Relaxed structures: Ti2ZnSb3

One point defect at a time was put into Ti2ZnSb3: Ti vacancy; Sb vacancy (5-fold site); Zn-on-Sb antisite (5-fold site). The perfect cell has 24 atoms. Its lattice was held, and the atoms relaxed.

A neutral Ti vacancy in Ti2ZnSb3 (P-4m2), 24-atom cell, relaxed in r2SCAN:
23
Lattice="0 7.6524 0 -7.6524 0 0 3.8262 3.8262 8.2753" pbc="T T T"
Sb -5.782 5.739 0.051
Sb -1.871 5.739 0.051
Ti -3.826 1.913 2.191
Ti -3.826 5.739 2.162
Ti 0 5.739 2.224
Sb -5.752 3.816 3.115
Sb -1.9 3.816 3.115
Sb -5.752 7.663 3.115
Sb -1.9 7.663 3.115
Sb -3.826 5.739 5.061
Sb 0 5.739 5.149
Sb -3.826 9.565 5.185
Sb 0 9.565 5.366
Ti -1.895 3.819 6.093
Ti 1.895 3.819 6.093
Ti -1.895 7.66 6.093
Ti 1.895 7.66 6.093
Zn -3.826 3.904 8.234
Sb -1.853 5.739 8.247
Sb 1.853 5.739 8.247
Zn -3.826 7.574 8.234
Zn 0 7.703 8.22
Zn 0 11.428 8.22

A neutral Ti vacancy in Ti2ZnSb3 (P-4m2), 24-atom cell, relaxed in PBEsol:
23
Lattice="0 7.5786 0 -7.5786 0 0 3.7893 3.7893 8.1792" pbc="T T T"
Zn 0 0.065 0.017
Zn 0 3.724 0.017
Sb -5.719 5.684 0.037
Sb -1.86 5.684 0.037
Ti -3.789 5.684 2.127
Ti -3.789 1.895 2.158
Ti 0 5.684 2.178
Sb -5.715 3.764 3.068
Sb -1.863 3.764 3.068
Sb -5.715 7.604 3.068
Sb -1.863 7.604 3.068
Sb -3.789 5.684 4.996
Sb 0 5.684 5.103
Sb -3.789 9.473 5.113
Sb 0 9.473 5.262
Ti -1.886 3.782 6.024
Ti 1.886 3.782 6.024
Ti -1.886 7.585 6.024
Ti 1.886 7.585 6.024
Zn 0 7.622 8.133
Zn 0 11.325 8.133
Sb -1.844 5.684 8.159
Sb 1.844 5.684 8.159

A neutral Sb vacancy (5-fold site) in Ti2ZnSb3 (P-4m2), 24-atom cell, relaxed in r2SCAN:
23
Lattice="0 7.6524 0 -7.6524 0 0 3.8262 3.8262 8.2753" pbc="T T T"
Sb -5.786 1.913 0.046
Sb -1.867 1.913 0.046
Zn 0 3.868 0.02
Zn 0 7.61 0.02
Ti -3.826 1.913 2.175
Ti 0 1.913 2.212
Ti -3.826 5.739 2.185
Ti 0 5.739 2.161
Sb -5.765 3.814 3.139
Sb -1.887 3.814 3.139
Sb -5.765 7.664 3.139
Sb -1.887 7.664 3.139
Sb -3.826 5.739 5.097
Sb -3.826 9.565 5.226
Sb 0 5.739 5.3
Ti -2.051 3.918 6.112
Ti 2.051 3.918 6.112
Ti -2.051 7.561 6.112
Ti 2.051 7.561 6.112
Zn 0 3.873 8.113
Zn 0 7.606 8.113
Sb -1.852 9.565 8.209
Sb 1.852 9.565 8.209

A neutral Sb vacancy (5-fold site) in Ti2ZnSb3 (P-4m2), 24-atom cell, relaxed in PBEsol:
23
Lattice="0 7.5786 0 -7.5786 0 0 3.7893 3.7893 8.1792" pbc="T T T"
Sb -5.726 1.895 0.036
Sb -1.853 1.895 0.036
Zn 0 3.825 0.02
Zn 0 7.542 0.02
Ti -3.789 1.895 2.147
Ti 0 5.684 2.134
Ti 0 1.895 2.196
Ti -3.789 5.684 2.157
Sb -5.701 3.782 3.099
Sb -1.877 3.782 3.099
Sb -5.701 7.585 3.099
Sb -1.877 7.585 3.099
Sb -3.789 5.684 5.064
Sb 0 5.684 5.2
Sb -3.789 9.473 5.151
Ti -1.994 3.859 6.033
Ti 1.994 3.859 6.033
Ti -1.994 7.508 6.033
Ti 1.994 7.508 6.033
Zn 0 3.832 8.056
Zn 0 7.536 8.056
Sb -1.84 9.473 8.12
Sb 1.84 9.473 8.12

A neutral Zn-on-Sb antisite (5-fold site) in Ti2ZnSb3 (P-4m2), 24-atom cell, relaxed in r2SCAN:
24
Lattice="0 7.6524 0 -7.6524 0 0 3.8262 3.8262 8.2753" pbc="T T T"
Sb -5.735 1.913 0.016
Sb -1.917 1.913 0.016
Ti -3.826 1.913 2.171
Ti 0 1.913 2.214
Ti -3.826 5.739 2.179
Ti 0 5.739 2.182
Sb -5.753 3.812 3.13
Sb -1.899 3.812 3.13
Sb -5.753 7.667 3.13
Sb -1.899 7.667 3.13
Sb 0 5.739 5.131
Sb -3.826 5.739 5.155
Sb -3.826 9.565 5.172
Zn 0 9.565 5.623
Ti -1.993 3.88 6.078
Ti 1.993 3.88 6.078
Ti -1.993 7.599 6.078
Ti 1.993 7.599 6.078
Zn 0 3.813 8.067
Zn 0 7.666 8.067
Zn -3.826 3.823 8.251
Zn -3.826 7.656 8.251
Sb -1.908 9.565 8.264
Sb 1.908 9.565 8.264

A neutral Zn-on-Sb antisite (5-fold site) in Ti2ZnSb3 (P-4m2), 24-atom cell, relaxed in PBEsol:
24
Lattice="0 7.5786 0 -7.5786 0 0 3.7893 3.7893 8.1792" pbc="T T T"
Sb -5.69 1.895 0.02
Sb -1.888 1.895 0.02
Ti -3.789 1.895 2.147
Ti 0 5.684 2.149
Ti 0 1.895 2.204
Ti -3.789 5.684 2.152
Sb -5.696 3.778 3.1
Sb -1.882 3.778 3.1
Sb -5.696 7.59 3.1
Sb -1.882 7.59 3.1
Sb -3.789 5.684 5.102
Sb 0 5.684 5.103
Sb -3.789 9.473 5.115
Zn 0 9.473 5.296
Ti -1.959 3.831 6.017
Ti 1.959 3.831 6.017
Ti -1.959 7.537 6.017
Ti 1.959 7.537 6.017
Zn 0 3.789 8.037
Zn 0 7.579 8.037
Zn -3.789 7.588 8.171
Sb -1.881 9.473 8.159
Sb 1.881 9.473 8.159
Zn -3.789 11.358 8.171
